Relaxed structures: amorphous SiO2/HfO2 with an oxide layer of 50% Nd and 50% Sm

Each slab has the added oxide between SiO2 below and HfO2 above. Learned potentials melted, quenched and relaxed it. DFT then relaxed only its middle, for up to 12 steps.

A slab (Hf24Nd4O108Si24Sm4), relaxed in r2SCAN:
164
Lattice="10.5 0 0 0 10.5 0 0 0 29" pbc="T T F"
O 1.267 0.123 5.034
O 0.49 7.967 5.138
O 6.557 0.323 5.228
O 2.345 2.781 5.206
O 3.813 0.568 5.346
O 9.202 10.196 5.275
O 9.549 5.747 5.527
O 5.148 8.707 5.635
Si 0.176 9.542 5.606
Si 2.338 1.19 5.663
O 1.743 5.409 5.691
O 7.135 4.186 5.852
O 4.388 4.452 5.919
Si 0.481 6.482 5.924
O 7.004 6.656 5.948
Si 5.132 10.328 5.891
Si 2.765 4.144 6.061
Si 8.097 5.47 6.228
Si 7.849 10.387 6.159
Si 6.256 7.944 6.566
Si 5.749 4.013 6.742
O 7.51 8.94 6.83
O 1.971 1.234 7.247
O 0.181 9.492 7.22
O 5.652 2.505 7.296
O 7.8 0.941 7.421
O 5.297 0.058 7.517
O 0.517 6.892 7.498
O 2.685 3.723 7.631
O 8.501 5.274 7.803
O 5.387 7.601 7.897
Si 6.307 1.23 8.068
O 5.978 4.854 8.133
Si 0.326 8.301 8.288
Si 2.272 2.344 8.377
Si 7.408 4.982 8.959
O 0.827 2.463 9.074
O 9.421 8.084 9.128
O 1.445 8.749 9.401
O 3.401 2.054 9.497
Si 5.284 7.917 9.472
O 6.475 1.374 9.654
O 6.793 8.436 9.747
O 7.729 3.635 9.756
O 4.495 9.287 9.866
O 7.69 6.132 10.057
Si 8.178 7.714 10.114
O 9.063 1.454 10.17
O 4.576 6.598 10.21
Si 0.105 1.834 10.364
Si 7.643 2.192 10.465
O 0.833 0.456 10.805
Si 1.447 9.443 10.893
Si 3.887 2.491 10.988
O 4.646 3.948 11.011
O 2.342 5.107 11.252
Si 4.005 5.493 11.325
O 0.186 3.149 11.371
Si 4.431 9.954 11.351
O 4.627 1.135 11.546
O 8.451 8.131 11.615
O 2.874 9.6 11.668
O 0.705 8.483 11.939
O 7.398 2.287 12.042
O 2.632 2.648 12.012
Si 1.556 3.858 11.983
O 5.51 9.434 12.395
O 4.304 6.106 12.77
Hf 9.636 8.612 13.148
O 0.925 4.256 13.398
Nd 8.85 3.795 13.48
Sm 6.255 0.765 13.551
O 8.433 10.246 13.711
O 9.096 6.876 13.841
Nd 6.627 6.787 14.093
Nd 2.81 7.73 14.068
O 10.405 1.511 14.214
O 3.314 10.019 14.555
Si 9.014 0.928 14.746
O 7.909 2.113 14.74
O 7.205 4.707 14.697
O 0.399 8.82 14.758
Si 1.035 4.544 15.041
O 4.89 7.858 14.971
O 1.452 6.103 15.078
O 9.945 4.478 15.487
Nd 1.398 0.276 15.624
O 6.239 0.07 15.729
O 1.97 3.52 15.815
Sm 9.898 6.971 16.002
O 7.547 7.363 16.097
Hf 4.543 9.468 16.099
O 9.146 0.438 16.27
O 2.874 8.088 16.524
Sm 7.736 3.989 16.902
O 3.265 0.332 17.032
Hf 7.578 0.089 17.525
O 8.8 5.856 17.761
O 5.943 9.137 17.802
O 6.767 1.952 17.873
O 6.225 5.478 17.889
O 0.822 5.856 17.854
O 8.641 8.88 17.929
Sm 2.222 3.911 18.028
O 0.872 9.193 18.018
Hf 7.367 7.249 18.112
O 1.173 1.798 18.153
Hf 2.16 7.408 18.229
O 3.383 5.927 18.746
Hf 2.338 0.143 18.774
O 4.234 3.451 18.862
O 9.186 3.623 18.858
O 9.018 0.523 19.126
O 3.233 8.785 19.268
Hf 10.024 5.573 19.448
Hf 5.549 2.085 19.514
Hf 5.101 5.303 19.492
Hf 9.961 9.043 19.534
Hf 10.224 2.084 19.563
O 4.036 0.654 19.652
Hf 5.11 9.255 19.671
O 8.808 7.26 19.796
O 5.986 7.317 19.881
O 0.952 3.902 20.032
O 0.873 7.364 19.994
O 6.467 0.238 20.061
O 6.399 3.81 20.146
O 0.867 0.225 20.179
O 5.054 2.071 21.716
O 10.308 2.066 21.711
O 5.052 5.565 21.702
O 10.3 5.569 21.715
O 5.054 9.061 21.71
O 10.301 9.06 21.717
O 2.332 2.064 21.91
O 7.581 2.068 21.905
O 2.326 5.565 21.903
O 7.579 5.568 21.914
O 2.329 9.063 21.905
O 7.58 9.069 21.918
Hf 1.217 0.314 22.196
Hf 6.468 0.318 22.2
Hf 1.216 3.814 22.194
Hf 6.465 3.818 22.195
Hf 1.211 7.315 22.199
Hf 6.467 7.317 22.195
Hf 3.8 2.065 23.299
Hf 9.052 2.067 23.294
Hf 3.802 5.564 23.287
Hf 9.05 5.566 23.302
Hf 3.8 9.062 23.292
Hf 9.052 9.066 23.304
O 2.654 0.313 23.723
O 5.094 0.314 23.668
O 7.905 0.323 23.728
O 10.345 0.317 23.667
O 2.654 3.816 23.72
O 5.094 3.821 23.667
O 7.903 3.815 23.724
O 10.345 3.818 23.667
O 2.653 7.315 23.719
O 5.093 7.311 23.663
O 7.902 7.318 23.729
O 10.344 7.317 23.677

A slab (Hf24Nd4O108Si24Sm4), relaxed in r2SCAN:
164
Lattice="10.5 0 0 0 10.5 0 0 0 30" pbc="T T F"
O 7.506 3.908 5.413
O 5.923 6.235 5.603
O 10.264 2.8 5.691
Si 8.931 3.667 6.199
O 4.933 3.802 6.247
Si 6.281 4.722 6.175
O 3.517 6.931 6.232
O 5.306 8.948 6.245
O 1.143 0.468 6.321
O 2.437 2.69 6.327
O 4.754 1.205 6.539
O 9.44 5.187 6.509
Si 5.055 7.336 6.469
Si 0.943 2.064 6.606
O 1.452 8.335 6.727
Si 3.985 2.627 6.876
O 1.377 5.684 7.052
Si 2.263 7.018 7.235
Si 4.836 10.209 7.204
Si 1.723 9.815 7.306
O 8.547 2.899 7.582
O 3.308 9.922 7.631
O 6.855 5.044 7.664
Si 10.419 5.594 7.731
O 5.298 7.05 8.056
O 0.447 2.175 8.176
O 3.798 2.827 8.48
O 10.167 6.987 8.507
O 5.816 10.239 8.509
Si 6.586 6.3 8.648
O 7.691 7.498 8.713
O 1.031 9.946 8.727
Si 9.658 3 8.761
O 2.628 7.058 8.816
O 10.247 4.505 8.913
Si 9.045 7.332 9.632
Si 6.356 0.502 9.845
O 5.776 2.013 9.892
O 7.96 0.451 9.979
Si 4.302 2.689 10.002
O 6.137 5.879 10.137
Si 0.457 9.473 10.148
O 9.282 2.569 10.239
Si 2.88 7.693 10.243
O 9.514 8.763 10.158
O 3.918 8.919 10.304
O 3.195 1.861 10.838
O 4.439 4.066 10.803
O 0.074 0.334 10.918
Si 9.117 1.117 10.934
O 8.918 6.33 10.891
O 1.492 8.375 10.871
O 3.558 6.476 11.042
Si 4.906 5.552 11.136
O 5.821 10.349 11.234
Si 4.499 9.553 11.678
Si 2.874 1.486 12.398
O 3.347 10.406 12.423
O 8.782 1.238 12.476
O 0.532 5.758 12.512
Si 9.407 6.007 12.463
O 5.416 5.787 12.653
O 5.054 8.412 12.669
O 1.389 1.892 12.916
O 8.666 4.81 13.204
O 9.289 7.445 13.316
O 3.879 2.301 13.395
Si 4.757 7.018 13.547
Sm 1.24 7.619 13.722
O 3.23 6.721 13.813
O 1.084 9.887 13.927
Hf 10.159 0.95 13.999
Nd 1.053 4.073 14.11
Nd 7.572 8.68 14.196
O 8.506 0.165 14.821
O 9.863 2.727 14.799
O 5.727 7.346 14.768
Nd 7.509 3.431 14.861
Si 3.73 2.19 15.047
O 3.139 0.663 15.319
Si 1.841 10.165 15.429
O 0.964 6.026 15.493
O 2.647 3.263 15.609
O 5.138 2.597 15.716
O 2.363 8.652 15.769
O 0.53 0.421 16.042
O 7.574 5.255 16.036
O 7.958 8.186 16.291
Sm 9.427 6.37 16.689
O 4.033 5.914 16.778
Sm 6.112 6.734 16.915
Hf 2.296 6.861 16.931
Sm 8.797 0.55 17.049
O 7.755 2.563 17.003
O 0.509 7.829 17.409
Nd 4.146 3.742 17.726
O 1.903 5.13 18.368
O 9.887 1.991 18.541
O 6.234 5.002 18.522
O 6.83 10.402 18.483
O 2.139 10.34 18.636
O 9.474 4.659 18.651
O 8.755 7.131 18.654
Hf 7.623 3.458 18.769
O 2.684 7.593 18.869
O 9.515 9.806 18.896
O 2.587 2.596 19.024
O 5.934 7.675 19.027
Hf 0.919 8.859 19.05
O 5.686 2.525 19.076
Hf 0.707 3.434 19.134
Hf 7.684 8.709 19.332
Hf 6.131 0.904 20.106
Hf 2.435 0.936 20.213
Hf 2.294 6.123 20.176
Hf 9.58 0.91 20.318
O 7.9 2.098 20.26
Hf 6.104 6.11 20.279
Hf 9.369 6.108 20.282
O 0.57 7.319 20.375
O 4.283 0.162 20.649
O 4.181 5.359 20.573
O 0.685 2.154 20.686
O 0.706 4.809 20.713
O 7.705 4.803 20.686
O 0.783 10.114 20.802
O 7.758 10.116 20.838
O 7.746 7.364 20.871
O 2.48 0.839 22.423
O 5.981 0.843 22.423
O 9.482 0.838 22.424
O 2.479 6.086 22.407
O 5.977 6.09 22.406
O 9.483 6.087 22.41
O 2.48 3.557 22.608
O 5.982 3.561 22.61
O 9.484 3.557 22.606
O 2.48 8.812 22.614
O 5.982 8.815 22.618
O 9.48 8.811 22.614
Hf 0.733 4.673 22.889
Hf 4.23 4.673 22.888
Hf 7.734 4.673 22.887
Hf 0.731 9.925 22.906
Hf 4.23 9.925 22.905
Hf 7.732 9.927 22.907
Hf 2.481 2.089 24.005
Hf 5.982 2.091 24.005
Hf 9.483 2.091 24.005
Hf 2.479 7.332 23.996
Hf 5.98 7.333 23.996
Hf 9.48 7.335 23.997
O 0.734 0.792 24.382
O 4.232 0.791 24.381
O 7.732 0.793 24.382
O 0.731 3.235 24.424
O 4.23 3.234 24.421
O 7.734 3.236 24.42
O 0.734 6.037 24.366
O 4.229 6.036 24.364
O 7.729 6.038 24.36
O 0.728 8.479 24.427
O 4.229 8.477 24.425
O 7.731 8.479 24.429

A slab (Hf24Nd4O108Si24Sm4), relaxed in r2SCAN:
164
Lattice="10.5 0 0 0 10.5 0 0 0 29" pbc="T T F"
O 0.204 5.249 5.062
O 2.096 7.242 5.195
O 9.776 2.42 5.317
O 10 7.893 5.418
O 7.37 8.236 5.4
O 7.091 1.838 5.463
O 4.869 7.239 5.531
O 8.949 10.359 5.526
Si 0.604 6.722 5.683
Si 8.625 1.405 5.949
Si 10.411 3.842 5.899
Si 3.409 7.758 6.04
Si 8.78 8.806 5.999
O 4.255 3.054 6.067
O 3.461 9.398 6.065
Si 6.324 7.329 6.253
Si 5.748 2.313 6.35
O 7.015 5.874 6.442
O 1.421 3.504 6.482
O 9.135 4.276 6.812
O 5.224 0.851 6.871
Si 2.862 2.906 6.989
Si 3.783 0.12 7.096
O 2.651 1.291 7.058
O 6.499 3.457 7.222
Si 7.624 4.631 7.266
O 0.657 6.54 7.3
O 3.221 7.095 7.518
O 8.755 1.414 7.592
O 8.639 8.682 7.647
O 6.136 8.044 7.717
Si 1.826 6.92 8.341
O 3.176 3.6 8.447
Si 7.291 8.768 8.607
O 3.758 9.966 8.557
O 1.484 8.488 8.716
O 7.843 4.937 8.83
O 7.026 10.352 8.854
Si 8.169 1.039 9.021
O 1.254 2.184 9.347
Si 2.55 9.363 9.548
O 2.149 6.178 9.703
O 7.501 2.314 9.821
O 9.486 0.603 9.931
Si 2.703 2.873 9.859
O 7.553 8.027 10
Si 7.839 3.95 10.117
Si 0.537 1.117 10.316
O 1.603 10.373 10.431
O 3.702 1.804 10.479
O 9.371 3.936 10.621
O 3.244 8.365 10.697
O 4.576 6.032 10.915
Si 3.11 6.706 10.916
O 2.375 3.989 10.974
O 6.753 4.484 11.19
Si 7.154 8.303 11.556
O 6.213 9.615 11.62
O 0.333 1.916 11.704
Si 5.774 5.587 11.946
Si 9.973 3.297 12.002
Nd 4.328 0.388 12.182
O 6.595 6.964 12.198
O 2.378 6.24 12.297
Sm 7.817 0.728 12.398
Si 2.024 4.592 12.438
O 8.48 8.791 12.38
O 0.427 4.393 12.662
O 8.681 2.763 12.788
O 5.981 1.369 13.417
O 5.382 4.961 13.353
O 9.689 0.127 13.553
O 2.808 3.925 13.62
O 0.232 8.018 13.732
Si 9.484 9.006 13.697
O 3.463 10.214 14.124
Sm 7.244 3.808 14.223
O 8.652 5.382 14.212
Sm 2.221 8.288 14.847
O 8.752 8.916 15.149
O 4.289 7.24 15.286
Nd 3.869 4.739 15.367
Nd 4.466 1.054 15.717
Nd 9.402 6.649 15.683
Sm 9.757 0.624 15.814
O 8.327 2.452 15.782
O 5.701 3.166 15.945
O 1.441 6.344 15.977
O 2.739 2.649 16.091
O 6.726 6.522 16.12
O 1.13 9.749 16.112
Si 5.538 7.658 16.209
O 5.874 9.274 16.353
Hf 7.218 2.746 17.402
O 8.311 4.664 17.546
O 8.32 0.648 17.602
O 3.045 0.66 17.716
O 3.099 4.701 17.703
O 0.448 1.185 17.815
Hf 1.954 2.754 17.846
O 5.217 7.33 17.818
O 2.755 8.035 17.786
O 0.559 4.337 17.867
O 0.161 7.876 17.909
O 5.781 1.141 18.026
Hf 1.599 6.249 17.997
O 7.896 7.937 18.008
Hf 1.568 9.654 18.072
Hf 6.926 6.037 18.248
Hf 6.982 9.761 18.159
O 5.91 4.168 18.461
Hf 4.216 0.746 19.341
O 8.341 2.678 19.261
Hf 9.609 4.394 19.306
Hf 9.572 1.014 19.374
O 3.447 2.684 19.403
Hf 4.215 4.63 19.392
Hf 4.099 7.91 19.422
Hf 9.394 7.926 19.446
O 8.367 6.095 19.686
O 3.001 6.258 19.673
O 5.605 9.599 19.706
O 3.046 9.66 19.73
O 8.351 9.78 19.711
O 0.368 6.153 19.8
O 0.369 9.749 19.772
O 0.392 2.689 19.901
O 5.598 6.24 19.924
O 4.518 0.941 21.503
O 9.77 0.942 21.502
O 4.518 4.441 21.505
O 9.769 4.44 21.5
O 4.519 7.94 21.501
O 9.768 7.947 21.501
O 1.798 0.945 21.696
O 7.047 0.939 21.702
O 1.797 4.444 21.698
O 7.045 4.438 21.698
O 1.796 7.946 21.694
O 7.046 7.942 21.7
Hf 0.683 2.694 21.985
Hf 5.931 2.688 21.988
Hf 0.683 6.196 21.982
Hf 5.932 6.19 21.987
Hf 0.68 9.695 21.983
Hf 5.932 9.691 21.988
Hf 3.266 0.942 23.088
Hf 8.52 0.94 23.09
Hf 3.269 4.443 23.09
Hf 8.52 4.439 23.085
Hf 3.266 7.944 23.085
Hf 8.519 7.943 23.088
O 2.121 2.695 23.514
O 4.563 2.691 23.462
O 7.372 2.691 23.515
O 9.814 2.694 23.458
O 2.123 6.196 23.509
O 4.565 6.195 23.461
O 7.375 6.19 23.51
O 9.815 6.195 23.455
O 2.116 9.695 23.512
O 4.557 9.691 23.455
O 7.368 9.691 23.52
O 9.81 9.695 23.457

A slab (Hf24Nd4O108Si24Sm4), relaxed in r2SCAN:
164
Lattice="10.5 0 0 0 10.5 0 0 0 29" pbc="T T F"
O 7.592 0.254 5.061
O 5.003 0.852 5.051
O 8.409 8.034 5.066
O 2.281 0.068 5.338
O 10.147 10.115 5.287
O 7.334 5.437 5.438
O 4.732 4.597 5.501
O 6.743 2.852 5.607
Si 8.635 9.6 5.589
Si 6.46 1.243 5.721
Si 3.574 0.929 5.85
O 3.147 2.494 5.804
O 2.041 4.934 5.775
O 9.927 5.965 5.871
Si 8.407 6.592 5.897
Si 6.264 4.363 6.056
Si 3.355 4.049 6.189
Si 0.918 10.482 6.236
Si 0.693 5.272 6.642
O 0.814 1.424 6.958
O 8.428 9.501 7.198
O 3.861 0.274 7.325
O 6.341 0.931 7.314
O 0.218 3.897 7.307
O 7.872 6.981 7.389
O 0.94 9.397 7.44
O 5.873 8.886 7.505
O 6.105 4.55 7.688
O 3.555 4.084 7.815
O 1.153 6.205 7.87
Si 7.405 8.448 7.893
Si 0.314 2.493 8.048
Si 5.293 10.36 7.966
O 9.287 2.164 8.441
Si 4.897 4.13 8.729
Si 0.842 9.516 9.081
O 1.145 2.819 9.356
Si 0.841 6.432 9.423
O 9.833 10.095 9.355
O 5.49 2.852 9.521
O 7.477 8.498 9.529
O 5.029 10.425 9.535
Si 9.057 1 9.594
O 1.196 8.032 9.693
O 1.79 0.137 9.823
O 7.458 1.02 9.77
O 4.545 5.281 9.764
O 9.816 6.318 9.911
O 1.529 5.206 10.437
Si 6.617 2.234 10.501
Si 1.191 3.598 10.759
O 9.655 1.489 11.024
O 6.197 6.769 11.042
Si 5.111 0.043 11.141
O 7.72 3.252 11.143
Si 7.008 8.154 11.064
Si 4.765 5.992 11.197
Si 2.151 0.778 11.293
O 3.515 7.019 11.425
O 2.127 2.44 11.488
O 5.79 1.433 11.638
O 3.592 0.125 11.695
O 10.301 3.83 11.689
O 6.021 9.321 11.659
Si 9.062 2.679 11.958
Nd 9.812 6.339 12.04
O 8.265 7.969 12.102
O 1.112 0.192 12.383
O 4.862 4.934 12.391
O 0.667 8.091 12.992
Hf 3.054 7.568 13.268
O 8.738 2.34 13.443
Si 1.079 9.604 13.564
O 4.866 7.633 13.792
O 2.606 9.386 14.13
Sm 5.349 5.391 14.465
O 2.503 6.238 14.59
Sm 8.927 8.527 14.576
O 0.191 10.004 14.823
O 7.306 6.716 14.857
O 7.583 10.079 15.133
Sm 5.755 8.831 15.501
Nd 7.911 1.958 15.618
O 6.644 3.962 15.711
O 9.285 3.969 15.688
O 3.726 4.445 15.908
O 4.688 0.067 16.176
Si 2.982 5.876 16.165
O 9.597 7.081 16.156
Hf 8.158 5.51 16.258
O 4.242 6.98 16.358
Sm 2.48 10.301 16.369
O 1.666 5.783 17.147
O 1.111 1.365 17.2
Nd 0.331 3.583 17.27
Nd 5.186 3.611 17.643
O 6.534 1.669 17.701
O 6.717 5.821 17.725
O 1.104 9.031 17.8
O 9.135 1.841 17.852
O 6.293 8.86 17.852
O 3.746 1.717 17.98
O 9.33 5.397 18.058
Hf 10.324 7.312 18.102
O 3.732 9.018 18.078
O 9.095 9.034 18.051
Hf 5.183 0.195 18.287
Hf 10.334 0.185 18.369
O 4.025 5.484 18.359
Hf 5.121 7.188 18.44
O 1.468 3.662 19.26
O 6.684 3.72 19.432
Hf 7.81 2.01 19.492
O 1.368 7.083 19.497
Hf 2.626 1.968 19.613
Hf 2.546 5.351 19.61
Hf 7.881 5.357 19.576
Hf 2.439 8.913 19.592
Hf 7.701 8.911 19.569
O 6.657 0.174 19.739
O 1.366 0.259 19.704
O 6.599 7.181 19.854
O 9.168 7.237 19.908
O 3.923 0.184 20.037
O 9.166 0.247 20.032
O 3.841 3.601 20.083
O 9.084 3.658 20.078
O 3.859 7.318 20.063
O 2.735 1.941 21.678
O 7.983 1.944 21.689
O 2.732 5.445 21.682
O 7.979 5.447 21.695
O 2.73 8.936 21.678
O 7.978 8.94 21.691
O 0.011 1.942 21.883
O 5.263 1.94 21.879
O 0.008 5.442 21.883
O 5.262 5.44 21.876
O 0.007 8.937 21.887
O 5.259 8.938 21.884
Hf 4.15 0.189 22.161
Hf 9.398 0.19 22.173
Hf 4.148 3.689 22.161
Hf 9.396 3.69 22.176
Hf 4.145 7.188 22.164
Hf 9.392 7.19 22.177
Hf 1.488 1.938 23.266
Hf 6.733 1.938 23.273
Hf 1.483 5.438 23.269
Hf 6.728 5.439 23.276
Hf 1.486 8.936 23.268
Hf 6.732 8.938 23.276
O 2.781 0.186 23.632
O 8.028 0.191 23.644
O 2.781 3.685 23.635
O 8.028 3.687 23.65
O 2.781 7.191 23.642
O 0.341 0.19 23.695
O 5.586 0.19 23.695
O 0.34 3.692 23.697
O 5.585 3.692 23.692
O 0.339 7.186 23.699
O 5.584 7.186 23.695
O 8.028 7.194 23.655

A slab (Hf24Nd4O108Si24Sm4), relaxed in r2SCAN:
164
Lattice="10.5 0 0 0 10.5 0 0 0 30" pbc="T T F"
O 1.678 7.81 5.49
O 2.26 10.498 5.723
O 1.025 2.388 5.932
O 1.518 5.007 5.988
O 9.948 6.637 5.955
O 4.038 8.484 6.142
Si 2.509 8.99 6.248
O 7.526 5.428 6.261
Si 1.042 6.544 6.271
Si 2.102 1.363 6.598
O 3.497 2.172 6.588
O 5.216 6.1 6.622
O 5.687 0.768 6.748
O 5.747 3.474 6.662
Si 0.705 3.779 6.707
O 9.637 4.157 6.681
Si 9.001 5.64 6.809
Si 6.244 4.941 7.108
Si 4.978 2.168 7.202
Si 4.938 7.596 7.15
O 6.199 8.6 7.423
O 2.074 9.091 7.801
O 1.365 6.654 7.87
Si 6.011 10.142 7.889
O 1.629 1.094 8.146
O 0.963 3.523 8.309
O 8.922 6.267 8.301
O 4.189 7.248 8.518
O 7.383 0.137 8.557
O 9.574 1.588 8.606
O 6.573 4.87 8.715
O 4.911 2.234 8.845
Si 1.471 7.997 8.796
Si 0.591 2.062 8.95
O 4.709 10.22 8.915
O 10.448 8.305 9.223
Si 8.236 1.189 9.425
O 7.397 2.552 9.623
Si 9.59 6.942 9.633
Si 4.679 1.031 9.896
Si 6.911 4.004 10.048
Si 3.936 7.439 10.086
O 2.354 7.834 10.166
O 0.097 6 10.439
O 0.717 1.992 10.509
O 8.356 7.325 10.651
O 3.4 1.498 10.754
O 8.534 0.624 10.931
O 8.059 4.735 10.931
O 3.942 6.03 10.921
O 4.874 8.452 10.862
O 5.586 3.98 11.009
O 5.695 0.472 11.065
Si 7.895 6.17 11.696
Si 5.084 5.261 11.87
Sm 1.647 5.769 11.92
Si 5.206 9.645 11.904
O 6.307 6.304 12.027
Si 0.774 2.311 12.081
Si 3.274 1.229 12.35
O 1.447 3.709 12.314
Si 8.629 0.981 12.525
O 3.764 10.147 12.589
O 1.715 1.136 12.727
O 9.847 2.051 12.738
O 7.39 1.82 13.148
O 8.63 6.237 13.119
O 6.062 9.158 13.116
O 4.339 4.965 13.238
O 4.154 2.061 13.404
O 8.891 10.232 13.527
O 0.727 6.434 13.755
Si 9.728 6.489 14.3
Si 7.314 1.941 14.799
Sm 4.217 0.203 14.944
Hf 4.507 3.688 14.87
O 9.493 8.001 14.922
Nd 7.27 8.961 14.969
O 6.555 3.326 15.113
O 6.504 0.597 15.258
O 2.586 3.695 15.306
Nd 10.31 0.02 15.388
O 1.993 0.721 15.616
O 8.781 1.942 15.576
O 9.364 5.587 15.629
O 4.364 2.005 16.25
O 4.937 8.977 16.217
O 4.705 5.131 16.376
Hf 2.362 2.363 16.679
O 8.65 9.582 16.817
Nd 3.564 7.148 16.855
O 1.095 9.06 17.049
Nd 8.88 3.774 17.079
O 1.566 6.164 17.114
Sm 10.126 7.358 17.075
O 0.651 3.27 17.468
O 6.81 3.571 18.196
O 3.216 3.475 18.316
Hf 5.106 4.555 18.293
Sm 5.041 10.331 18.275
O 2.921 0.923 18.431
O 6.978 1.003 18.428
O 10.309 0.525 18.64
Hf 1.549 4.771 18.606
O 6.183 6.243 18.556
O 10.106 5.601 18.682
Hf 8.386 10.043 18.743
O 3.445 8.681 18.812
Hf 1.589 9.871 18.806
O 3.447 5.926 18.885
O 9.113 8.157 19.142
O 6.637 9.007 19.178
O 8.855 3.038 19.585
Hf 6.953 2.358 19.866
O 5.059 3.298 20.037
O 1.19 8.263 19.979
Hf 3.294 2.151 20.116
O 1.409 3.092 20.108
Hf 6.742 7.254 20.098
Hf 10.32 1.861 20.223
Hf 10.141 6.846 20.24
Hf 3.059 7.302 20.289
O 4.805 0.725 20.448
O 1.528 0.543 20.604
O 8.473 0.663 20.574
O 1.49 5.824 20.554
O 8.334 6.084 20.671
O 4.944 6.91 20.823
O 3.191 4.059 22.197
O 6.693 4.06 22.198
O 10.193 4.061 22.2
O 3.193 9.31 22.186
O 6.69 9.312 22.186
O 10.193 9.315 22.184
O 3.192 1.336 22.38
O 6.692 1.336 22.384
O 10.192 1.34 22.382
O 3.193 6.583 22.391
O 6.693 6.584 22.39
O 10.193 6.586 22.38
Hf 1.441 0.221 22.668
Hf 4.941 0.22 22.666
Hf 8.442 0.223 22.667
Hf 1.441 5.469 22.681
Hf 4.942 5.47 22.682
Hf 8.443 5.469 22.682
Hf 3.192 2.802 23.776
Hf 6.692 2.802 23.778
Hf 10.193 2.802 23.78
Hf 3.193 8.058 23.773
Hf 6.693 8.058 23.772
Hf 10.193 8.057 23.767
O 1.441 9.348 24.138
O 4.94 9.349 24.14
O 8.439 9.348 24.136
O 1.442 1.652 24.198
O 4.94 1.653 24.196
O 8.442 1.653 24.2
O 1.443 4.095 24.153
O 4.941 4.095 24.151
O 8.441 4.095 24.154
O 1.438 6.908 24.202
O 4.943 6.908 24.205
O 8.446 6.909 24.202

A slab (Hf24Nd4O108Si24Sm4), relaxed in r2SCAN:
164
Lattice="10.5 0 0 0 10.5 0 0 0 30" pbc="T T F"
O 0.426 2.668 5.431
O 5.72 2.302 5.496
O 3.056 2.138 5.553
O 8.345 2.953 5.584
O 6.562 4.777 6.062
Si 6.883 3.196 6.191
Si 4.426 1.811 6.344
Si 9.728 3.36 6.292
Si 1.737 2.535 6.387
O 10.031 4.957 6.417
O 4.343 6.039 6.386
O 3.531 8.483 6.465
O 1.696 6.511 6.565
O 4.562 0.267 6.721
Si 3.181 6.99 6.966
Si 5.746 5.693 7.111
O 1.871 3.975 7.156
Si 0.891 5.282 7.257
O 1.403 1.349 7.463
O 6.633 6.939 7.599
Si 4.098 9.515 7.587
O 4.299 2.592 7.767
O 6.863 2.815 7.786
O 9.836 2.84 7.846
O 9.449 0.381 8.321
Si 0.095 1.511 8.419
O 10.257 8.082 8.438
O 5.412 4.876 8.472
O 5.341 8.984 8.476
Si 5.512 3.273 8.586
O 3.284 7.019 8.601
O 7.892 8.933 8.648
O 2.936 9.624 8.739
O 0.522 5.616 8.795
Si 6.588 8.017 8.803
Si 9.393 9.375 8.932
Si 0.249 7.005 9.583
Si 2.937 8.259 9.664
O 0.5 1.678 9.984
O 5.375 2.795 10.098
O 6.404 7.328 10.237
O 1.554 7.689 10.257
O 9.922 9.518 10.444
O 9.697 6.712 10.788
O 3.884 8.678 10.908
O 5.873 4.963 11.397
Si 0.124 1.976 11.543
Si 5.036 3.577 11.459
Si 6.168 6.53 11.607
O 9.417 2.991 11.726
O 3.5 3.843 11.802
Si 10.226 9.504 12.017
Si 9.166 6.917 12.334
O 10.115 0.589 12.372
O 1.47 2.319 12.37
O 7.587 6.441 12.371
Si 4.548 8.744 12.386
O 5.8 2.688 12.59
O 5.06 7.194 12.561
O 1.126 8.912 12.576
O 5.868 9.67 12.644
O 9.126 8.503 12.655
Si 2.485 3.408 13.06
Nd 8.118 4.074 13.115
O 9.744 5.868 13.378
O 3.5 9.271 13.485
O 1.721 4.541 13.813
Si 1.946 9.134 13.988
Si 5.155 2.469 14.108
O 3.54 2.606 14.06
Si 6.365 10.14 14.161
O 7.924 10.432 14.354
O 5.524 0.982 14.556
O 1.262 10.38 14.727
Sm 9.779 1.04 14.804
O 8.909 3.077 14.883
O 5.819 3.715 14.892
O 2.071 7.955 15.117
O 6.006 8.993 15.264
Nd 0.669 5.902 15.403
O 9.767 7.912 15.746
O 2.995 5.278 16.549
Nd 7.985 8.799 16.625
Hf 4.682 4.224 16.72
Nd 4.207 8.594 16.657
O 9.591 0.199 16.847
Sm 7.831 3.742 16.815
Sm 0.791 9.166 16.828
O 9.492 5.324 16.881
O 6.135 5.487 16.934
O 5.815 2.5 17.216
O 2.777 10.154 17.332
O 0.74 7.324 18.339
O 5.165 9.744 18.41
O 8.047 2.159 18.534
O 4.517 7.267 18.518
O 7.779 7.357 18.518
Hf 6.112 1.08 18.747
O 0.785 1.952 18.67
O 4.511 4.498 18.747
O 7.841 10.076 18.701
O 0.71 4.673 18.812
Sm 2.593 5.921 18.834
O 4.175 1.723 18.937
O 7.837 4.783 18.877
Hf 9.631 5.962 18.86
O 0.698 9.942 18.964
Hf 2.417 0.782 19.058
Hf 9.564 0.805 19.067
Hf 6.149 6.034 19.074
Hf 4.5 8.726 20.194
Hf 0.795 3.372 20.318
O 2.636 7.61 20.347
Hf 0.845 8.498 20.332
Hf 7.82 8.715 20.27
O 6.159 2.281 20.378
Hf 4.254 3.254 20.381
Hf 7.885 3.409 20.366
O 9.587 7.492 20.355
O 6.127 7.502 20.51
O 2.465 2.231 20.603
O 9.568 2.223 20.569
O 2.771 10.067 20.631
O 2.65 4.703 20.747
O 9.572 4.796 20.74
O 9.476 10.048 20.749
O 6.109 10.06 20.746
O 6.101 4.807 20.76
O 0.853 3.642 22.411
O 4.355 3.642 22.408
O 7.863 3.64 22.411
O 0.852 8.894 22.4
O 4.354 8.895 22.401
O 7.858 8.889 22.403
O 0.852 0.921 22.595
O 4.357 0.921 22.597
O 7.856 0.917 22.592
O 0.851 6.168 22.603
O 4.352 6.167 22.604
O 7.855 6.167 22.603
Hf 9.603 5.05 22.898
Hf 2.6 5.053 22.894
Hf 6.103 5.055 22.895
Hf 2.603 10.306 22.881
Hf 6.105 10.304 22.884
Hf 9.604 10.3 22.881
Hf 0.853 2.385 23.99
Hf 4.356 2.389 23.99
Hf 7.856 2.382 23.99
Hf 0.852 7.642 23.987
Hf 4.351 7.643 23.987
Hf 7.854 7.64 23.989
O 2.603 1.239 24.41
O 6.108 1.239 24.413
O 9.602 1.234 24.411
O 2.605 3.68 24.365
O 6.103 3.681 24.364
O 9.604 3.677 24.373
O 2.6 6.493 24.417
O 6.103 6.495 24.417
O 9.601 6.491 24.42
O 2.6 8.934 24.353
O 6.1 8.935 24.359
O 9.603 8.932 24.359
